Relaxed surfaces of Sc2BiSe (R-3m)

Miller indices refer to the conventional cell with roughly a = 4.0 Å, c = 19.9 Å. A slab's termination, or an adsorbate's site, needn't be the most stable one. Unless it was free, the lattice is the bulk crystal's, which may come from another functional.

A (10-14) slab (6 Bi, 12 Sc and 6 Se atoms), relaxed in PBEsol:
24
Lattice="3.9636 0 0 0 8.0879 0 0 0 29.2663" pbc="T T F"
Bi 1.982 2.206 7.205
Se 1.982 6.276 7.5
Sc 0 4.341 7.73
Sc 0 0.106 7.811
Sc 1.982 2.038 10.317
Sc 1.982 6.436 10.253
Se 0 0.19 10.42
Bi 0 4.234 10.526
Sc 0 0.256 13.1
Se 1.982 2.125 13.129
Bi 1.982 6.16 13.22
Sc 0 3.981 13.418
Sc 1.982 2.164 15.848
Bi 0 8.073 16.046
Se 0 4.02 16.137
Sc 1.982 5.89 16.166
Bi 1.982 1.912 18.74
Se 1.982 5.955 18.846
Sc 0 4.107 18.949
Sc 0 7.798 19.013
Sc 1.982 1.805 21.537
Sc 1.982 6.039 21.455
Se 0 7.957 21.766
Bi 0 3.939 22.061
